Relaxed structures: MoSeS on Mo0.25W0.75Te2

In the stack, the two sheets are strained by up to about 3% to share a cell.

The stack (Mo23S19Se19Te32W12), relaxed in r2SCAN+rVV10:
105
Lattice="14.1469 0 0 -7.0735 12.2516 0 0 0 24.4352" pbc="T T F"
Te 0 2.04 6.998
Te 3.537 2.042 7.001
Te 7.073 2.04 6.997
Te 10.61 2.042 7.001
Te -1.77 5.106 6.998
Te 1.77 5.106 6.998
Te 5.304 5.106 6.998
Te 8.843 5.106 6.997
Te -3.537 8.166 6.998
Te 0 8.168 7
Te 3.537 8.166 6.997
Te 7.074 8.168 7.001
Te -5.307 11.232 6.997
Te -1.767 11.232 6.998
Te 1.767 11.232 6.998
Te 5.307 11.232 6.998
Mo -0.001 0 8.798
Mo 7.073 -0.001 8.797
W -1.765 3.065 8.797
W 1.765 3.065 8.798
W 5.308 3.065 8.798
W 8.839 3.065 8.798
Mo -3.536 6.126 8.798
W 0 6.12 8.798
Mo 3.537 6.126 8.797
W 7.073 6.122 8.797
W -5.301 9.19 8.798
W -1.773 9.191 8.797
W 1.773 9.192 8.798
W 5.302 9.19 8.797
W -3.536 12.248 8.797
W 3.536 12.247 8.799
Te -0.004 2.041 10.6
Te 3.536 2.042 10.599
Te 7.076 2.037 10.596
Te 10.613 2.044 10.598
Te -1.769 5.103 10.602
Te 1.773 5.106 10.6
Te 5.302 5.105 10.6
Te 8.841 5.109 10.597
Te -3.536 8.166 10.603
Te -0.002 8.167 10.591
Te 3.538 8.169 10.6
Te 7.074 8.167 10.598
Te -5.304 11.234 10.595
Te -1.767 11.232 10.602
Te 1.765 11.233 10.602
Te 5.306 11.227 10.599
S 4.032 0.598 14.218
S 9.614 1.242 14.22
S 1.059 1.89 14.222
S 6.636 2.539 14.226
S 12.224 3.179 14.216
S 3.661 3.824 14.218
S 9.247 4.466 14.225
S 0.679 5.114 14.222
S 6.269 5.759 14.221
S -2.298 6.405 14.219
S 3.288 7.044 14.221
S 8.874 7.693 14.218
S 0.313 8.339 14.229
S 5.892 8.984 14.219
S -2.669 9.627 14.217
S 2.918 10.272 14.218
S -5.647 10.914 14.228
S -0.061 11.562 14.217
S 5.522 12.21 14.223
Mo 0.31 0.17 15.743
Mo 5.894 0.815 15.741
Mo 11.478 1.46 15.742
Mo 2.917 2.104 15.742
Mo 8.5 2.749 15.743
Mo -0.062 3.394 15.742
Mo 5.522 4.04 15.743
Mo 11.107 4.683 15.742
Mo 2.543 5.328 15.742
Mo 8.129 5.973 15.742
Mo -0.435 6.619 15.743
Mo 5.15 7.263 15.741
Mo -3.413 7.908 15.742
Mo 2.173 8.552 15.743
Mo 7.755 9.197 15.743
Mo -0.807 9.843 15.742
Mo 4.778 10.488 15.742
Mo -3.785 11.131 15.742
Mo 1.799 11.776 15.742
Se 4.033 0.6 17.434
Se 9.617 1.245 17.434
Se 1.054 1.89 17.434
Se 6.639 2.534 17.435
Se 12.223 3.179 17.434
Se 3.661 3.824 17.434
Se 9.245 4.469 17.434
Se 0.682 5.114 17.434
Se 6.267 5.759 17.434
Se -2.296 6.403 17.434
Se 3.288 7.048 17.434
Se 8.873 7.693 17.433
Se 0.31 8.338 17.435
Se 5.894 8.982 17.434
Se -2.668 9.628 17.434
Se 2.916 10.272 17.434
Se -5.647 10.917 17.435
Se -0.063 11.562 17.434
Se 5.522 12.207 17.434
